Relaxed surfaces of NiRhSb6 (C2/m)

Miller indices refer to the conventional cell with roughly a = 13.2 Å, b = 9.3 Å, c = 9.3 Å, beta = 134.9°. A slab's termination, or an adsorbate's site, needn't be the most stable one. Unless it was free, the lattice is the bulk crystal's, which may come from another functional.

A (010) slab (6 Ni, 6 Rh and 36 Sb atoms), relaxed in r2SCAN with the first 16 atoms held:
48
Lattice="9.2466 0 0 -0.0012 9.2491 0 0 0 26.797" pbc="T T F"
Sb 4.591 3.131 11.805
Sb 4.655 6.118 11.805
Sb 1.448 4.592 11.854
Sb 7.798 4.658 11.854
Ni 2.311 2.312 12.675
Rh 6.935 2.312 12.675
Rh 2.311 6.937 12.675
Ni 6.934 6.937 12.675
Sb 3.175 0.033 13.496
Sb 0.032 1.493 13.544
Sb 9.214 7.756 13.544
Sb 6.071 9.216 13.496
Sb 3.112 3.155 14.992
Sb 6.091 3.208 14.992
Sb 3.155 6.041 14.992
Sb 6.134 6.094 14.992
Sb 0.043 1.461 7.282
Sb 9.203 7.788 7.282
Sb 3.231 0.047 7.588
Sb 6.015 9.202 7.588
Rh 6.988 2.253 8.191
Rh 2.258 6.996 8.191
Ni 2.263 2.235 8.279
Ni 6.982 7.014 8.279
Sb 4.592 3.14 8.828
Sb 1.45 4.585 8.845
Sb 7.795 4.664 8.845
Sb 4.654 6.109 8.828
Sb 7.803 1.422 10.412
Sb 1.443 7.827 10.412
Sb 1.468 1.442 10.452
Sb 7.777 7.807 10.452
Sb 3.181 0.033 16.508
Sb 0.02 1.46 16.53
Sb 9.225 7.789 16.53
Sb 6.065 9.216 16.508
Ni 2.308 2.304 17.211
Ni 6.938 6.945 17.211
Rh 6.916 2.303 17.283
Rh 2.33 6.946 17.283
Sb 1.367 4.585 17.759
Sb 7.879 4.664 17.759
Sb 4.575 3.189 18.249
Sb 4.671 6.06 18.249
Sb 1.495 1.508 19.547
Sb 7.75 7.741 19.547
Sb 7.81 1.398 19.625
Sb 1.436 7.851 19.625

A (010) slab (6 Ni, 6 Rh and 36 Sb atoms), relaxed in r2SCAN:
48
Lattice="9.2466 0 0 -0.0012 9.2491 0 0 0 28.2447" pbc="T T F"
Sb 7.847 2.561 7.013
Sb 1.604 2.493 7.131
Sb 4.586 3.161 8.594
Sb 4.67 6.082 8.665
Sb 7.836 4.7 8.835
Sb 1.416 4.615 8.931
Rh 6.939 2.32 9.543
Rh 2.388 6.88 9.627
Ni 2.318 2.34 9.659
Ni 6.878 6.842 9.688
Sb 9.211 7.755 10.193
Sb 6.09 9.182 10.214
Sb 3.187 0.016 10.285
Sb 0.028 1.459 10.26
Sb 6.078 3.174 11.81
Sb 3.147 3.175 11.856
Sb 3.213 6.042 11.868
Sb 6.106 6.034 11.891
Sb 9.218 7.751 13.14
Sb 0.024 1.489 13.195
Sb 6.092 9.215 13.246
Sb 3.192 0.029 13.28
Ni 2.311 2.312 14.122
Rh 6.935 2.312 14.122
Rh 2.311 6.937 14.122
Ni 6.934 6.937 14.122
Sb 4.599 3.136 15.05
Sb 1.431 4.595 14.965
Sb 7.777 4.659 14.999
Sb 4.651 6.123 15.104
Sb 1.476 1.449 16.389
Sb 7.792 1.451 16.435
Sb 1.408 7.832 16.377
Sb 7.762 7.839 16.354
Sb 4.595 3.165 17.985
Sb 1.436 4.608 17.959
Sb 7.778 4.691 18.03
Sb 4.657 6.119 18.052
Ni 2.305 2.284 18.586
Rh 2.234 6.994 18.618
Ni 6.99 7.032 18.557
Rh 6.931 2.305 18.702
Sb 3.207 0.009 19.313
Sb 6.032 9.174 19.41
Sb 9.198 7.792 19.579
Sb 0.037 1.463 19.651
Sb 3.019 2.132 21.114
Sb 6.022 2.064 21.232

A (100) slab (6 Ni, 6 Rh and 36 Sb atoms), relaxed in r2SCAN with the first 16 atoms held:
48
Lattice="9.2466 0 0 0 9.2698 0 0 0 26.83" pbc="T T F"
Sb 3.156 4.635 11.795
Sb 6.135 4.635 11.847
Sb 4.656 1.448 11.871
Sb 4.656 7.822 11.871
Rh 2.312 2.317 12.69
Ni 6.935 2.317 12.69
Rh 2.312 6.952 12.69
Ni 6.935 6.952 12.69
Sb 7.736 0 13.533
Sb 9.215 3.187 13.509
Sb 9.215 6.083 13.509
Sb 1.468 0 13.586
Sb 3.175 3.138 15.035
Sb 6.072 3.138 14.97
Sb 3.175 6.131 15.035
Sb 6.072 6.131 14.97
Sb 1.582 0 7.331
Sb 7.909 0 7.253
Sb 0.148 3.235 7.619
Sb 0.148 6.034 7.619
Rh 7.075 2.273 8.22
Rh 7.075 6.996 8.22
Ni 2.315 2.261 8.289
Ni 2.315 7.008 8.289
Sb 3.189 4.635 8.829
Sb 4.655 1.449 8.86
Sb 6.155 4.635 8.865
Sb 4.655 7.82 8.86
Sb 1.429 1.459 10.423
Sb 1.429 7.811 10.423
Sb 7.811 1.465 10.473
Sb 7.811 7.805 10.473
Sb 7.79 0 16.519
Sb 0.025 3.192 16.527
Sb 0.025 6.078 16.527
Sb 1.46 0 16.562
Ni 2.295 2.325 17.228
Ni 2.295 6.945 17.228
Rh 6.938 2.324 17.304
Rh 6.938 6.946 17.304
Sb 4.554 1.369 17.772
Sb 4.554 7.901 17.772
Sb 5.946 4.635 18.15
Sb 3.079 4.635 18.331
Sb 1.589 1.478 19.56
Sb 7.91 1.453 19.638
Sb 1.589 7.792 19.56
Sb 7.91 7.817 19.638

A (10-1) slab (6 Ni, 6 Rh and 36 Sb atoms), relaxed in r2SCAN with the first 16 atoms held:
48
Lattice="9.2491 0 0 0 9.2698 0 0 0 26.7934" pbc="T T F"
Sb 6.119 1.448 11.793
Sb 6.119 7.822 11.793
Sb 3.132 1.448 11.857
Sb 3.132 7.822 11.857
Sb 0.034 3.138 13.274
Sb 3.156 4.635 13.337
Sb 6.042 4.635 13.293
Sb 0.034 6.131 13.274
Ni 2.313 2.317 14.137
Rh 6.938 2.317 14.137
Ni 2.313 6.952 14.137
Rh 6.938 6.952 14.137
Sb 1.47 0 14.937
Sb 7.833 0 14.981
Sb 4.593 1.496 15
Sb 4.593 7.773 15
Sb 1.323 3.193 7.207
Sb 1.323 6.077 7.207
Sb 7.634 3.166 7.27
Sb 7.634 6.104 7.27
Sb 4.619 1.44 8.584
Sb 4.619 7.83 8.584
Sb 7.759 0 8.894
Sb 1.237 0 9.174
Rh 2.265 2.31 9.548
Rh 2.265 6.96 9.548
Ni 6.884 2.329 9.593
Ni 6.884 6.941 9.593
Sb 9.165 3.169 10.289
Sb 3.154 4.635 10.311
Sb 6.034 4.635 10.296
Sb 9.165 6.1 10.289
Sb 1.508 3.189 16.368
Sb 7.839 3.211 16.391
Sb 1.508 6.081 16.368
Sb 7.839 6.059 16.391
Sb 1.393 0 17.953
Sb 7.74 0 17.973
Sb 4.647 1.486 17.98
Sb 4.647 7.784 17.98
Ni 6.969 2.393 18.523
Ni 6.969 6.877 18.523
Rh 2.246 2.38 18.627
Rh 2.246 6.89 18.627
Sb 6.009 4.635 19.083
Sb 3.226 4.635 19.342
Sb 9.163 3.17 19.53
Sb 9.163 6.1 19.53

A (110) slab (4 Ni, 4 Rh and 24 Sb atoms), relaxed in r2SCAN with the first 11 atoms held:
32
Lattice="8.0149 0 0 2.6817 7.5536 0 0 0 26.4354" pbc="T T F"
Ni 4.007 0 11.524
Rh 1.341 3.777 11.524
Sb 2.711 5.777 12.527
Sb 6.296 0.636 12.564
Sb 2.723 1.884 12.718
Sb 6.347 6.255 13.717
Sb 7.98 3.861 13.764
Sb 0.963 0.719 14.832
Ni 6.688 1.892 14.798
Sb 4.398 3.066 14.763
Rh 4.021 5.669 14.798
Sb 0.944 2.305 7.236
Sb 5.263 7.451 7.299
Sb 9.738 6.785 8.144
Rh 6.699 1.798 8.431
Ni 3.94 5.665 8.541
Sb 5.987 4.278 8.561
Sb 2.66 3.617 9.24
Sb 4.301 1.239 9.282
Sb 7.917 5.623 10.242
Sb 8.027 1.776 10.538
Sb 4.405 6.974 10.527
Sb 9.71 5.109 15.798
Sb 8.104 7.475 15.802
Sb 2.632 1.879 17
Sb 6.938 3.059 17.182
Sb 5.196 5.496 17.187
Ni 9.312 3.816 17.832
Rh 6.788 7.481 17.953
Sb 7.957 5.488 18.984
Sb 3.427 4.266 19.146
Sb 5.207 1.921 19.198

A (10-1) slab (12 Ni, 12 Rh and 72 Sb atoms), relaxed in r2SCAN:
96
Lattice="9.2698 0 0 0 18.4982 0 0 0 28.274" pbc="T T F"
Sb 3.165 1.554 7.293
Sb 6.104 1.554 7.293
Sb 3.186 17.11 7.257
Sb 6.084 17.11 7.257
Sb 1.461 4.62 8.618
Sb 7.809 4.62 8.618
Sb 1.441 13.83 8.724
Sb 7.829 13.83 8.724
Sb 0 1.463 8.907
Sb 0 7.911 8.935
Sb 0 10.703 9.195
Sb 0 17.236 9.245
Ni 2.323 2.35 9.607
Ni 6.947 2.35 9.607
Rh 2.248 6.903 9.598
Rh 7.021 6.903 9.598
Rh 2.304 16.202 9.619
Rh 6.966 16.202 9.619
Ni 2.239 11.659 9.74
Ni 7.03 11.659 9.74
Sb 3.146 9.323 10.137
Sb 6.124 9.323 10.137
Sb 4.635 6.079 10.247
Sb 3.172 0.065 10.295
Sb 6.098 0.065 10.295
Sb 4.635 3.204 10.321
Sb 4.635 12.407 10.278
Sb 4.635 15.297 10.373
Sb 1.435 3.145 11.815
Sb 7.835 3.145 11.815
Sb 1.438 6.067 11.835
Sb 7.831 6.067 11.835
Sb 1.422 12.492 11.897
Sb 7.848 12.492 11.897
Sb 1.45 15.396 11.97
Sb 7.82 15.396 11.97
Sb 3.125 9.244 13.078
Sb 6.144 9.244 13.078
Sb 4.635 6.105 13.239
Sb 4.635 3.206 13.308
Sb 4.635 12.435 13.277
Sb 3.151 18.465 13.262
Sb 6.119 18.465 13.262
Sb 4.635 15.331 13.377
Rh 2.317 2.311 14.137
Rh 6.952 2.311 14.137
Ni 2.315 6.934 14.056
Ni 6.954 6.934 14.056
Rh 2.317 11.56 14.137
Rh 6.952 11.56 14.137
Ni 2.319 16.187 14.218
Ni 6.95 16.187 14.218
Sb 0 7.79 14.897
Sb 0 1.416 14.966
Sb 1.484 4.656 15.012
Sb 7.786 4.656 15.012
Sb 0 10.686 14.997
Sb 0 17.016 15.035
Sb 1.51 13.877 15.196
Sb 7.76 13.877 15.196
Sb 3.185 7.725 16.304
Sb 6.085 7.725 16.304
Sb 3.213 10.629 16.377
Sb 6.057 10.629 16.377
Sb 3.197 17.054 16.439
Sb 6.073 17.054 16.439
Sb 3.2 1.478 16.459
Sb 6.07 1.478 16.459
Sb 0 7.824 17.901
Sb 0 1.418 17.953
Sb 1.463 4.558 17.979
Sb 7.807 4.558 17.979
Sb 0 10.714 17.996
Sb 0 17.042 18.027
Sb 1.489 13.798 18.137
Sb 7.781 13.798 18.137
Ni 2.396 11.462 18.534
Ni 6.874 11.462 18.534
Ni 2.312 2.273 18.667
Ni 6.958 2.273 18.667
Rh 2.331 6.919 18.655
Rh 6.938 6.919 18.655
Rh 2.386 16.218 18.676
Rh 6.883 16.218 18.676
Sb 4.635 5.885 19.029
Sb 4.635 12.418 19.079
Sb 4.635 15.21 19.339
Sb 4.635 3.16 19.367
Sb 3.194 9.291 19.55
Sb 6.076 9.291 19.55
Sb 3.174 0.002 19.656
Sb 6.096 0.002 19.656
Sb 1.469 3.069 20.981
Sb 7.8 3.069 20.981
Sb 1.449 6.011 21.017
Sb 7.821 6.011 21.017
